Computed properties of Ga4S4TeSe (Imm2)

Ga4S4TeSe was derived from In2S2Te (I41md; itself a constructed crystal) by replacing 50% of the Te by Se in an ordered pattern, then replacing In by Ga.

Our DFT code relaxed the cell in r2SCAN, with our DFT code's soft PAW datasets, plane waves to 500 eV, Gaussian smearing of 0.02 eV. That geometry also served for the hybrid HSE06 (VASP). A copy was also relaxed with PBEsol (our DFT code) and the machine-learned potential PET-OMAD-S.

Computing times, on virtual CPUs of a shared AMD EPYC server
Method | k-points | One run
r2SCAN (our DFT code) | 5×5×5 | 2 min on 1 CPU
PBEsol (our DFT code) | 5×5×5 | 56 s on 1 CPU
LAK (VASP) | 5×5×5 | not given
DD-r2SCANH (our DFT code) | 3×3×3 | 70 s on 2 CPUs
HSE06 (VASP) | 3×3×3 | not given
PET-OMAD-S | n/a | under 1 s on 1 CPU
One run is the wall time to compute the 10-atom cell from scratch, at fixed geometry with those k-points, plus any analysis of its bands, orbitals and charges, which differs between methods. One run of DD-r2SCANH (our DFT code) leaves out the run for its permittivity. Semilocal runs correct the energies, forces and stresses of HSE06 (VASP) for a coarse k-mesh, and a single run's time leaves them out.

Spin-orbit coupling is left out of the properties listed below, though the crystal holds Te. The formation energy's elemental references include the S8 molecule. The HSE06 k-mesh is coarse, which can put its gap about 0.05 eV off.

The crystal is orthorhombic (Imm2). Its primitive cell in extended XYZ format, in Å:
10
Lattice="-3.4635 3.5606 5.1746 3.4635 -3.5606 5.1746 3.4635 3.5606 -5.1746" pbc="T T T"
S 0 1.853 2.253
S -1.763 3.561 4.856
S 0 5.268 2.253
S 1.763 3.561 4.856
Ga 3.464 -1.973 5.15
Ga -1.578 3.561 2.571
Ga 3.464 1.973 5.15
Ga 1.578 3.561 2.571
Se 0 0 6.331
Te 3.464 0 3.527

Property | r2SCAN | HSE06 | PBEsol | PET-OMAD-S
Band gap (eV) | 2.47 | 3.07 | 2.00 | n/a
Formation energy (eV/atom) | −0.753 | n/a | −0.611 | −0.603
Volume per atom (Å³) | 25.53 | n/a | 24.84 | 24.81
Mean static permittivity | 8.0 | n/a | 8.9 | n/a
Bulk modulus (GPa) | n/a | n/a | 28 | 27
Harmonic-mean electron mass (m_e) | 0.455 | 0.437 | 0.415 | n/a
Harmonic-mean hole mass (m_e) | n/a | 2.10 | n/a | n/a

In r2SCAN the gap is indirect; the valence edge is mainly Te p.

At 0 K, r2SCAN finds no imaginary vibration at the zone centre.